Relaxed structures from a DFT study of these cases:
- an N dangling bond (backed by two Si) near the interface of nitrided SiO2 on Si(001)
- an N dangling bond (backed by two Si) with Se in place of the N near the interface of nitrided SiO2 on Si(001)

They can include metastable forms and reference structures, such as a clean host or a free molecule. Learned potentials proposed many of the starting structures, and made any amorphous part.

A periodic cell (H4N8O79SeSi169, charge +2), relaxed in r2SCAN:
261
Lattice="12.1738 0 0 0 12.1738 0 0.1774 0.0424 29.7856" pbc="T T T"
O 0.748 5.738 0.159
O 4.842 9.789 0.216
Si 1.584 0.244 0.341
Si 10.664 11.709 0.311
O 7.158 2.7 0.386
Si 8.733 3.088 0.576
O 1.305 3.365 0.616
Si 4.032 5.354 0.561
Si 10.79 7.889 0.603
Si 6.363 10.249 0.603
Si 5.742 1.953 0.708
Si 8.501 6.983 0.725
Si 3.382 9.236 0.73
Si 0.081 6.331 1.57
Si 9.77 1.261 1.721
Si 1.411 2.186 1.74
Si 10.923 9.879 1.834
Si 6.134 0.006 1.943
Si 8.608 4.979 1.942
Si 3.745 7.252 1.905
Si 4.846 3.686 1.986
Si 7.344 8.586 1.962
Si 2.407 10.92 1.97
Si 11.632 1.833 3.084
Si 10.565 5.444 3.112
Si 1.827 6.743 3.146
Si 8.019 0.603 3.201
Si 6.738 4.332 3.241
Si 3.058 2.961 3.273
Si 5.538 7.888 3.272
Si 9.159 9.275 3.269
Si 0.583 10.309 3.253
Si 4.261 11.626 3.259
Si 12.199 0.033 4.545
Si 11.055 3.638 4.532
Si 2.413 4.875 4.521
Si 9.859 7.319 4.481
Si 7.372 2.46 4.55
Si 1.246 8.504 4.601
Si 4.898 9.754 4.579
Si 3.703 1.224 4.682
Si 6.142 6.097 4.656
Si 8.571 11.029 4.675
Si 9.208 3.069 5.894
Si 0.649 4.268 5.933
Si 4.257 5.478 5.907
Si 8.025 6.723 5.897
Si 11.601 7.922 5.94
Si 3.08 9.137 5.933
Si 6.718 10.382 5.949
Si 1.839 0.612 5.954
Si 5.568 1.847 5.954
Si 10.424 11.611 5.969
Si 6.135 0.019 7.325
Si 9.803 1.265 7.304
Si 1.264 2.459 7.308
Si 4.91 3.675 7.293
Si 8.6 4.896 7.279
Si 0.043 6.099 7.3
Si 3.686 7.304 7.294
Si 7.375 8.537 7.277
Si 11.015 9.755 7.308
Si 2.467 10.956 7.301
Si 7.981 0.628 8.647
Si 6.751 4.306 8.628
Si 5.533 7.918 8.626
Si 11.62 1.864 8.667
Si 3.09 3.067 8.66
Si 10.403 5.515 8.661
Si 1.866 6.709 8.663
Si 9.18 9.154 8.653
Si 0.664 10.34 8.671
Si 4.294 11.579 8.651
Si 0.06 0.013 9.996
Si 3.682 1.229 10.001
Si 7.367 2.464 9.974
Si 11.031 3.702 10.016
Si 2.508 4.902 10.034
Si 6.151 6.121 10.022
Si 9.785 7.337 10.033
Si 1.258 8.518 10.046
Si 4.898 9.737 9.997
Si 8.575 10.973 10.013
Si 5.529 1.855 11.302
Si 9.193 3.096 11.328
Si 6.724 10.35 11.338
Si 10.418 11.573 11.346
Si 1.871 0.608 11.373
Si 0.686 4.291 11.388
Si 4.33 5.546 11.407
Si 7.967 6.724 11.403
Si 11.596 7.938 11.415
Si 3.08 9.133 11.398
Si 9.839 1.264 12.631
Si 6.079 12.188 12.64
Si 1.311 2.446 12.717
Si 4.991 3.679 12.674
Si 8.587 4.877 12.743
Si 7.34 8.561 12.746
Si 12.218 6.098 12.755
Si 3.715 7.365 12.822
Si 10.998 9.783 12.769
Si 2.423 10.947 12.755
Si 7.956 0.668 13.855
Si 11.654 1.822 14.047
Si 3.199 3.055 14.014
Si 4.267 11.566 14.045
Si 6.774 4.256 14.113
Si 10.416 5.427 14.127
Si 1.833 6.743 14.146
Si 9.151 9.192 14.106
Si 5.562 7.991 14.201
Si 0.611 10.367 14.2
Si 2.538 4.846 15.342
Si 8.528 11.143 15.309
Si 3.761 1.236 15.389
Si 7.412 2.368 15.36
Si 9.793 7.299 15.37
Si 12.19 0.061 15.539
Si 11.047 3.579 15.485
Si 6.17 6.061 15.481
Si 1.182 8.531 15.59
Si 4.967 9.898 15.556
Si 5.76 1.302 16.635
Si 9.373 2.424 16.674
Si 0.899 3.883 16.699
Si 4.174 5.829 16.729
Si 7.928 6.99 16.724
Si 6.617 11.242 16.71
Si 10.115 12.186 16.701
Si 1.87 0.928 16.751
Si 3.188 8.903 16.812
Si 11.382 8.087 16.881
H 10.798 9.457 16.912
O 3.709 7.366 17.004
O 7.252 8.507 17.003
O 1.394 2.421 17.276
O 0.772 4.942 17.924
H 5.579 1.875 17.994
O 2.337 12.163 18.012
O 9.016 3.239 18.091
O 4.235 5.174 18.218
N 9.963 11.348 18.241
N 3.012 9.497 18.446
O 0.42 10.488 18.367
N 7.19 10.814 18.359
Si 7.044 9.11 18.517
Si 1.956 10.805 18.825
Si 8.41 6.695 19.014
O 5.568 8.733 19.014
Si 8.479 11.681 19.104
Si 11.198 7.477 19.232
Si 11.207 10.589 19.206
O 8.194 1.11 19.256
O 8.142 8.291 19.403
Si 8.379 2.71 19.495
Si 0.855 5.236 19.515
O 7.146 5.85 19.538
N 9.957 6.21 19.626
Si 4.077 8.749 19.616
Si 3.814 5.599 19.74
O 0.432 6.798 19.719
O 6.904 3.297 19.869
O 3.711 7.203 19.94
N 10.974 9.028 20.038
O 2.346 4.984 20.073
O 11.885 4.321 20.202
O 1.961 11.028 20.421
O 11.352 11.716 20.381
Si 6.55 4.737 20.541
Si 10.381 4.793 20.638
O 8.77 11.194 20.625
O 4.953 4.935 20.68
N 9.403 3.306 20.769
O 4.056 9.638 20.973
Si 10.112 11.7 21.429
Si 2.913 10.575 21.65
Si 10.741 9.019 21.778
O 7.348 4.989 21.93
O 9.891 0.93 22.107
O 10.546 5.376 22.156
O 9.434 8.179 22.217
Si 9.322 2.423 22.296
O 3.445 11.937 22.326
O 10.495 10.502 22.417
O 12.037 8.472 22.58
O 2.171 9.686 22.763
O 7.844 2.225 22.973
O 5.817 0.505 23.062
O 10.345 3.092 23.339
Si 7.057 5.643 23.379
Si 11.023 4.551 23.465
O 5.466 5.491 23.491
O 7.421 7.217 23.511
Si 4.284 0.336 23.566
O 0.453 4.443 23.553
Si 0.941 9.107 23.612
Si 8.714 8.189 23.679
Si 6.967 1.243 23.937
O 2.902 5.287 24.022
O 3.822 1.797 24.137
O 8.332 9.69 24.182
O 7.844 4.804 24.524
O 7.894 0.093 24.563
O 1.402 7.914 24.597
O 0.37 10.288 24.551
Si 1.572 4.656 24.691
Si 4.38 5.451 24.656
H 9.619 7.62 24.676
O 10.426 5.215 24.809
O 4.153 11.453 24.793
O 6.166 2.037 25.137
Si 8.711 10.988 25.081
O 10.268 11.439 25.051
Si 4.608 2.483 25.411
O 1.863 3.304 25.527
O 4.62 4.104 25.528
O 4.564 6.82 25.501
Si 9.073 4.771 25.58
Si 11.648 10.933 25.712
O 1.048 5.644 25.838
O 5.364 9.432 25.922
Si 0.877 7.219 25.956
O 9.311 3.301 26.216
Si 4.353 10.685 26.182
O 11.489 7.454 26.268
Si 5.283 7.898 26.475
O 0.306 12.101 26.458
O 8.39 10.619 26.63
O 2.973 10.015 26.741
O 8.773 5.748 26.809
O 6.768 7.425 26.83
N 3.75 2.039 26.877
O 11.277 9.913 26.907
Si 2.275 2.943 27.049
O 1.711 7.752 27.222
O 4.844 11.759 27.323
O 9.247 8.243 27.395
Si 10.846 8.441 27.36
Si 8.168 7.051 27.511
O 10.771 1.508 27.578
Si 9.467 2.435 27.564
Se 7.637 1.171 27.682
O 1.132 2.044 27.731
Si 2.864 8.726 27.728
Si 12.234 0.858 27.755
O 4.304 7.965 27.773
O 2.33 4.254 28.035
Si 4.144 0.866 28.06
Si 8.402 11.297 28.09
O 11.424 8.156 28.836
O 2.848 0.342 28.9
O 9.535 3.414 28.874
O 9.82 11.274 28.898
O 7.338 10.466 28.986
O 7.934 6.741 29.076
O 5.07 1.591 29.175
H 5.149 5.605 29.216
O 2.538 9.143 29.25
N 0.178 0.088 29.338
Si 2.091 4.676 29.593

A periodic cell (H4N8O79SeSi169), relaxed in r2SCAN:
261
Lattice="12.1738 0 0 0 12.1738 0 0.1774 0.0424 29.7856" pbc="T T T"
O 0.751 5.744 0.156
O 4.84 9.789 0.201
Si 10.663 11.703 0.328
Si 1.583 0.25 0.359
O 7.156 2.705 0.366
Si 8.732 3.082 0.588
O 1.299 3.373 0.62
Si 4.035 5.349 0.579
Si 10.787 7.878 0.615
Si 6.361 10.245 0.617
Si 5.748 1.951 0.721
Si 8.501 6.976 0.741
Si 3.388 9.232 0.746
Si 0.078 6.324 1.578
Si 9.765 1.255 1.715
Si 1.409 2.183 1.739
Si 10.929 9.872 1.829
Si 6.139 0.004 1.932
Si 8.612 4.971 1.937
Si 3.748 7.254 1.903
Si 4.846 3.67 1.985
Si 7.341 8.584 1.957
Si 2.408 10.915 1.965
Si 11.63 1.83 3.086
Si 10.566 5.438 3.12
Si 1.832 6.735 3.149
Si 8.019 0.597 3.208
Si 6.737 4.33 3.246
Si 3.051 2.957 3.276
Si 5.542 7.88 3.28
Si 9.161 9.268 3.27
Si 0.588 10.297 3.257
Si 4.264 11.626 3.258
Si 0.028 0.024 4.531
Si 7.375 2.455 4.54
Si 11.053 3.631 4.529
Si 2.413 4.867 4.515
Si 9.86 7.32 4.473
Si 1.246 8.499 4.597
Si 4.896 9.754 4.566
Si 3.708 1.217 4.675
Si 6.142 6.093 4.653
Si 8.574 11.022 4.667
Si 1.841 0.605 5.948
Si 9.204 3.063 5.896
Si 0.649 4.263 5.933
Si 4.256 5.471 5.908
Si 8.028 6.719 5.896
Si 11.603 7.912 5.94
Si 3.085 9.13 5.93
Si 6.718 10.373 5.944
Si 5.568 1.846 5.952
Si 10.427 11.606 5.966
Si 6.138 0.015 7.313
Si 9.805 1.259 7.295
Si 1.266 2.452 7.297
Si 4.913 3.672 7.289
Si 8.602 4.895 7.272
Si 12.215 6.091 7.294
Si 3.687 7.298 7.286
Si 7.374 8.534 7.269
Si 11.018 9.75 7.297
Si 2.468 10.948 7.291
Si 7.983 0.621 8.642
Si 6.751 4.303 8.628
Si 5.535 7.91 8.624
Si 9.182 9.149 8.647
Si 4.297 11.573 8.645
Si 11.622 1.858 8.662
Si 3.092 3.058 8.656
Si 10.405 5.506 8.661
Si 1.868 6.702 8.659
Si 0.668 10.333 8.666
Si 3.685 1.223 9.997
Si 7.371 2.461 9.967
Si 11.034 3.696 10.011
Si 2.508 4.896 10.03
Si 6.151 6.117 10.023
Si 9.786 7.331 10.027
Si 1.258 8.51 10.043
Si 4.9 9.731 9.991
Si 8.578 10.967 10.007
Si 0.062 12.181 9.988
Si 5.532 1.847 11.299
Si 9.196 3.089 11.325
Si 6.73 10.343 11.335
Si 10.424 11.567 11.342
Si 1.872 0.6 11.37
Si 0.684 4.283 11.385
Si 4.329 5.538 11.406
Si 7.971 6.718 11.402
Si 11.599 7.929 11.411
Si 3.086 9.125 11.395
Si 9.842 1.258 12.627
Si 6.084 12.181 12.638
Si 1.315 2.441 12.716
Si 4.993 3.671 12.676
Si 8.591 4.87 12.744
Si 7.341 8.552 12.748
Si 12.221 6.092 12.757
Si 3.714 7.358 12.826
Si 10.999 9.777 12.766
Si 2.426 10.938 12.753
Si 7.962 0.66 13.854
Si 11.653 1.816 14.045
Si 3.198 3.05 14.012
Si 4.272 11.558 14.044
Si 6.775 4.25 14.109
Si 10.419 5.419 14.124
Si 1.833 6.735 14.143
Si 9.159 9.185 14.1
Si 5.567 7.981 14.197
Si 0.616 10.357 14.198
Si 8.531 11.134 15.309
Si 3.761 1.23 15.385
Si 7.413 2.361 15.358
Si 2.538 4.84 15.353
Si 9.791 7.291 15.373
Si 12.194 0.053 15.535
Si 11.05 3.572 15.489
Si 6.165 6.048 15.49
Si 1.19 8.525 15.596
Si 4.965 9.886 15.557
Si 5.76 1.287 16.629
Si 1.871 0.925 16.746
Si 9.371 2.417 16.666
Si 0.895 3.876 16.692
Si 4.176 5.82 16.724
Si 7.928 6.977 16.714
Si 6.624 11.23 16.701
Si 10.119 12.181 16.694
Si 3.193 8.892 16.808
Si 11.387 8.077 16.875
H 10.802 9.446 16.933
O 3.713 7.358 17.032
O 7.249 8.494 17.01
O 1.397 2.415 17.283
O 0.768 4.928 17.931
H 5.585 1.851 17.994
O 2.339 12.162 18.015
O 9.02 3.227 18.096
O 4.243 5.167 18.223
N 9.968 11.346 18.245
O 0.427 10.481 18.375
N 7.192 10.804 18.364
Si 7.048 9.1 18.518
N 3.018 9.492 18.451
Si 1.964 10.801 18.822
Si 8.415 6.684 19.001
O 5.578 8.725 19.038
Si 8.482 11.67 19.101
Si 11.203 7.468 19.222
Si 11.21 10.582 19.202
O 8.196 1.099 19.273
O 8.149 8.279 19.403
Si 8.382 2.7 19.494
Si 0.858 5.227 19.515
O 7.154 5.842 19.546
N 9.96 6.2 19.626
Si 4.08 8.741 19.616
Si 3.818 5.594 19.736
O 0.433 6.789 19.726
O 6.908 3.288 19.877
O 3.714 7.196 19.951
N 10.979 9.019 20.039
O 2.35 4.978 20.077
O 11.892 4.314 20.218
O 1.968 11.031 20.421
O 11.357 11.706 20.385
Si 6.553 4.73 20.541
Si 10.384 4.789 20.639
O 8.773 11.181 20.626
O 4.956 4.929 20.683
N 9.406 3.298 20.773
O 4.054 9.626 20.98
Si 10.113 11.689 21.427
Si 2.914 10.571 21.649
Si 10.745 9.011 21.775
O 7.348 4.977 21.935
O 9.893 0.919 22.107
O 10.544 5.367 22.162
O 9.438 8.172 22.22
Si 9.326 2.413 22.296
O 3.451 11.932 22.328
O 10.498 10.493 22.418
O 12.039 8.466 22.585
O 2.165 9.692 22.765
O 7.851 2.215 22.98
O 5.82 0.498 23.065
O 10.353 3.079 23.339
Si 7.061 5.635 23.382
Si 11.024 4.542 23.469
O 5.468 5.489 23.492
O 7.429 7.208 23.512
Si 4.288 0.326 23.573
O 0.455 4.435 23.559
Si 0.94 9.105 23.617
Si 8.723 8.179 23.683
Si 6.971 1.233 23.943
O 2.905 5.283 24.024
O 3.824 1.786 24.142
O 8.341 9.678 24.19
O 7.845 4.796 24.527
O 7.896 0.077 24.559
O 1.411 7.91 24.595
O 0.369 10.281 24.56
Si 1.575 4.652 24.697
Si 4.384 5.447 24.659
H 9.628 7.606 24.675
O 10.425 5.202 24.812
O 4.156 11.438 24.793
O 6.166 2.027 25.139
Si 8.715 10.978 25.093
O 10.272 11.43 25.056
Si 4.607 2.474 25.421
O 1.873 3.305 25.533
O 4.627 4.097 25.524
O 4.568 6.816 25.5
Si 9.073 4.759 25.589
Si 11.651 10.928 25.726
O 1.046 5.644 25.837
O 5.368 9.427 25.926
Si 0.882 7.219 25.959
O 9.31 3.29 26.219
Si 4.355 10.68 26.192
O 11.494 7.46 26.259
Si 5.287 7.893 26.48
O 0.31 12.097 26.464
O 8.391 10.612 26.638
O 2.977 10.003 26.744
O 8.772 5.741 26.81
O 6.773 7.414 26.821
N 3.751 2.037 26.882
O 11.28 9.906 26.916
Si 2.276 2.942 27.062
O 1.72 7.746 27.22
O 4.841 11.76 27.321
O 9.248 8.234 27.374
Si 10.847 8.432 27.367
Si 8.17 7.046 27.519
O 10.773 1.501 27.561
Si 9.468 2.425 27.575
Se 7.639 1.161 27.681
O 1.125 2.045 27.725
Si 2.869 8.72 27.742
Si 12.234 0.851 27.771
O 4.308 7.954 27.773
O 2.332 4.254 28.041
Si 4.144 0.864 28.077
Si 8.404 11.288 28.105
O 11.418 8.13 28.835
O 2.841 0.346 28.899
O 9.539 3.405 28.876
O 9.825 11.266 28.897
O 7.334 10.459 28.988
O 7.937 6.744 29.077
O 5.078 1.588 29.175
H 5.137 5.595 29.218
N 0.176 0.086 29.34
O 2.542 9.134 29.256
Si 2.096 4.681 29.608

A periodic cell (H4N8O79SeSi169, charge +1, net moment 1 μB), relaxed in r2SCAN:
261
Lattice="12.1738 0 0 0 12.1738 0 0.1774 0.0424 29.7856" pbc="T T T"
O 0.751 5.737 0.158
O 4.843 9.786 0.21
Si 10.665 11.703 0.319
Si 1.585 0.243 0.35
O 7.158 2.699 0.379
Si 8.734 3.083 0.582
O 1.304 3.365 0.618
Si 4.036 5.349 0.571
Si 10.79 7.881 0.61
Si 6.364 10.244 0.61
Si 5.746 1.949 0.716
Si 8.503 6.976 0.733
Si 3.387 9.231 0.738
Si 0.081 6.324 1.574
Si 9.769 1.255 1.719
Si 1.411 2.181 1.741
Si 10.927 9.873 1.832
Si 8.612 4.972 1.941
Si 3.748 7.25 1.905
Si 6.138 12.175 1.94
Si 4.848 3.675 1.987
Si 7.344 8.582 1.96
Si 2.409 10.915 1.968
Si 11.633 1.829 3.085
Si 10.567 5.438 3.116
Si 1.831 6.736 3.148
Si 8.021 0.597 3.205
Si 6.739 4.329 3.245
Si 3.056 2.955 3.275
Si 5.541 7.882 3.277
Si 9.161 9.269 3.27
Si 0.587 10.3 3.255
Si 4.264 11.623 3.26
Si 0.028 0.025 4.539
Si 7.375 2.455 4.546
Si 11.056 3.632 4.532
Si 2.415 4.869 4.519
Si 9.861 7.316 4.478
Si 1.248 8.498 4.6
Si 4.898 9.751 4.574
Si 3.707 1.218 4.68
Si 6.144 6.092 4.656
Si 8.574 11.022 4.673
Si 9.208 3.063 5.896
Si 0.651 4.262 5.934
Si 4.258 5.472 5.909
Si 8.028 6.718 5.897
Si 11.604 7.914 5.941
Si 3.084 9.13 5.933
Si 6.72 10.374 5.948
Si 1.841 0.606 5.952
Si 5.57 1.843 5.954
Si 10.427 11.605 5.968
Si 6.138 0.014 7.321
Si 9.806 1.259 7.301
Si 1.267 2.453 7.304
Si 4.913 3.671 7.293
Si 8.603 4.892 7.277
Si 0.044 6.092 7.298
Si 3.688 7.298 7.292
Si 7.375 8.532 7.274
Si 11.018 9.749 7.304
Si 2.469 10.949 7.298
Si 7.983 0.621 8.646
Si 6.752 4.301 8.629
Si 5.535 7.91 8.627
Si 4.297 11.573 8.649
Si 11.622 1.858 8.665
Si 3.093 3.059 8.659
Si 10.405 5.508 8.662
Si 1.868 6.702 8.662
Si 9.183 9.148 8.651
Si 0.668 10.332 8.67
Si 3.685 1.223 10
Si 7.37 2.459 9.971
Si 11.035 3.696 10.014
Si 2.51 4.896 10.034
Si 6.152 6.116 10.025
Si 9.787 7.33 10.031
Si 1.259 8.51 10.046
Si 4.901 9.731 9.996
Si 8.578 10.967 10.011
Si 0.063 12.18 9.993
Si 5.532 1.847 11.301
Si 9.195 3.089 11.327
Si 6.729 10.342 11.337
Si 10.423 11.566 11.344
Si 1.873 0.6 11.372
Si 0.686 4.284 11.387
Si 4.33 5.539 11.408
Si 7.971 6.717 11.403
Si 11.599 7.93 11.414
Si 3.085 9.125 11.398
Si 9.842 1.258 12.629
Si 6.083 12.18 12.64
Si 1.315 2.44 12.717
Si 4.994 3.672 12.676
Si 8.591 4.87 12.745
Si 7.342 8.552 12.748
Si 12.221 6.092 12.758
Si 3.716 7.357 12.826
Si 11 9.777 12.768
Si 2.426 10.939 12.755
Si 7.961 0.66 13.855
Si 11.655 1.815 14.046
Si 3.199 3.049 14.013
Si 4.271 11.558 14.045
Si 6.776 4.25 14.111
Si 10.419 5.419 14.126
Si 1.835 6.735 14.145
Si 9.158 9.184 14.103
Si 5.567 7.982 14.2
Si 0.616 10.357 14.199
Si 2.539 4.839 15.35
Si 8.531 11.134 15.309
Si 3.763 1.229 15.386
Si 7.414 2.36 15.359
Si 9.794 7.291 15.373
Si 12.194 0.053 15.536
Si 11.05 3.572 15.488
Si 6.168 6.05 15.487
Si 1.189 8.524 15.594
Si 4.967 9.887 15.557
Si 5.761 1.29 16.631
Si 1.872 0.922 16.748
Si 9.373 2.417 16.669
Si 0.898 3.875 16.695
Si 4.177 5.82 16.727
Si 7.929 6.979 16.718
Si 6.623 11.231 16.705
Si 10.119 12.179 16.697
Si 3.193 8.893 16.81
Si 11.387 8.078 16.878
H 10.802 9.448 16.922
O 3.713 7.357 17.019
O 7.252 8.496 17.006
O 1.397 2.414 17.279
O 0.772 4.931 17.927
H 5.584 1.858 17.993
O 2.34 12.158 18.013
O 9.02 3.229 18.093
O 4.241 5.166 18.221
N 9.967 11.343 18.243
N 3.017 9.49 18.448
O 0.425 10.481 18.371
N 7.193 10.805 18.361
Si 7.048 9.101 18.517
Si 1.962 10.799 18.823
Si 8.414 6.686 19.006
O 5.575 8.725 19.027
Si 8.482 11.672 19.102
Si 11.203 7.468 19.226
Si 11.211 10.582 19.204
O 8.197 1.1 19.264
O 8.148 8.28 19.402
Si 8.382 2.701 19.494
Si 0.859 5.227 19.514
O 7.152 5.842 19.542
N 9.961 6.201 19.625
Si 4.08 8.741 19.616
Si 3.818 5.592 19.737
O 0.434 6.789 19.723
O 6.908 3.288 19.874
O 3.715 7.195 19.946
N 10.979 9.019 20.038
O 2.35 4.977 20.075
O 11.891 4.313 20.21
O 1.967 11.027 20.42
O 11.357 11.707 20.383
Si 6.553 4.729 20.541
Si 10.385 4.787 20.638
O 8.773 11.184 20.625
O 4.957 4.928 20.682
N 9.406 3.298 20.771
O 4.057 9.628 20.977
Si 10.114 11.691 21.427
Si 2.915 10.569 21.649
Si 10.744 9.011 21.775
O 7.35 4.979 21.933
O 9.894 0.92 22.107
O 10.547 5.368 22.158
O 9.437 8.172 22.218
Si 9.326 2.414 22.295
O 3.449 11.93 22.328
O 10.497 10.493 22.417
O 12.039 8.465 22.583
O 2.17 9.685 22.764
O 7.85 2.216 22.977
O 5.82 0.499 23.063
O 10.351 3.082 23.339
Si 7.06 5.635 23.38
Si 11.025 4.543 23.466
O 5.469 5.487 23.492
O 7.427 7.209 23.512
Si 4.288 0.328 23.569
O 0.456 4.435 23.556
Si 0.941 9.103 23.614
Si 8.721 8.179 23.68
Si 6.971 1.234 23.939
O 2.906 5.282 24.023
O 3.824 1.788 24.14
O 8.339 9.679 24.187
O 7.846 4.797 24.526
O 7.894 0.08 24.562
O 1.407 7.91 24.597
O 0.371 10.283 24.554
Si 1.575 4.651 24.694
Si 4.384 5.445 24.658
H 9.625 7.607 24.674
O 10.428 5.204 24.81
O 4.159 11.442 24.794
O 6.168 2.028 25.138
Si 8.714 10.979 25.087
O 10.271 11.432 25.054
Si 4.61 2.474 25.416
O 1.869 3.301 25.53
O 4.625 4.097 25.526
O 4.568 6.814 25.502
Si 9.075 4.762 25.584
Si 11.651 10.927 25.718
O 1.05 5.641 25.838
O 5.368 9.426 25.925
Si 0.88 7.216 25.958
O 9.313 3.293 26.218
Si 4.356 10.679 26.188
O 11.492 7.452 26.265
Si 5.286 7.891 26.478
O 0.309 12.096 26.462
O 8.392 10.612 26.634
O 2.977 10.006 26.743
O 8.774 5.742 26.809
O 6.771 7.416 26.828
N 3.753 2.035 26.88
O 11.28 9.906 26.911
Si 2.278 2.939 27.056
O 1.716 7.747 27.222
O 4.845 11.756 27.324
O 9.249 8.235 27.386
Si 10.848 8.434 27.364
Si 8.171 7.045 27.515
O 10.774 1.503 27.571
Si 9.469 2.428 27.57
Se 7.64 1.164 27.684
O 1.131 2.041 27.728
Si 2.868 8.72 27.735
Si 12.236 0.851 27.763
O 4.307 7.956 27.774
O 2.333 4.25 28.039
Si 4.146 0.862 28.069
Si 8.405 11.29 28.097
O 11.423 8.142 28.837
O 2.846 0.341 28.901
O 9.536 3.408 28.875
O 9.825 11.266 28.897
O 7.338 10.461 28.988
O 7.939 6.738 29.077
O 5.075 1.586 29.177
H 5.146 5.598 29.218
N 0.179 0.084 29.34
O 2.541 9.136 29.253
Si 2.096 4.675 29.601
